Relaxed point defects in DyRuSi (Pnma)

Each is one defect in a periodic cell, named by the atoms that it adds and removes. Nearby atoms may have rearranged, and its site needn't be the most stable one. Unless it was free, the lattice is the bulk crystal's, which may come from another functional.

One Dy vacancy (Dy15Ru16Si16), relaxed in r2SCAN:
47
Lattice="-6.9823 0 7.0133 6.9823 -8.6747 0 13.9646 -17.3494 14.0266" pbc="T T T"
Si 5.626 -7.59 0.753
Dy 3.616 -5.424 1.288
Dy 7.077 -9.666 2.292
Si 2.119 -3.242 2.722
Ru 4.525 -7.59 3.059
Ru 2.401 -5.415 3.944
Si 4.813 -9.777 4.221
Dy -0.122 -3.266 4.792
Dy 3.393 -7.59 5.677
Si 1.347 -5.429 6.262
Ru 5.936 -9.657 6.427
Ru -1.059 -5.416 6.546
Ru 8.046 -11.933 7.459
Ru 1.059 -7.59 7.495
Si 12.594 -16.265 7.743
Si 5.643 -11.902 7.717
Dy 10.589 -14.099 8.277
Dy 3.606 -9.757 8.277
Dy 14.089 -18.421 9.15
Dy 7.077 -14.189 9.305
Si 9.102 -11.939 9.735
Si 2.173 -7.59 9.753
Ru 11.555 -16.265 10.035
Ru 4.544 -11.917 10.004
Ru 9.459 -14.089 10.973
Ru 2.476 -9.766 10.973
Si 11.852 -18.436 11.238
Si 4.813 -14.078 11.235
Dy 6.861 -11.915 11.806
Dy 10.346 -16.265 12.691
Dy 3.356 -11.915 12.689
Si 8.315 -14.121 13.194
Si 1.333 -9.734 13.194
Ru 5.936 -14.199 13.44
Ru 12.906 -18.439 13.559
Ru 7.994 -16.265 14.401
Ru 15.028 -20.597 14.472
Si 12.625 -20.628 14.73
Dy 10.599 -18.432 15.315
Dy 14.089 -22.783 16.163
Si 9.137 -16.265 16.721
Ru 11.526 -20.613 17.017
Ru 9.383 -18.441 17.971
Si 11.852 -22.769 18.251
Dy 6.867 -16.265 18.837
Dy 10.338 -20.615 19.703
Si 8.329 -18.427 20.289
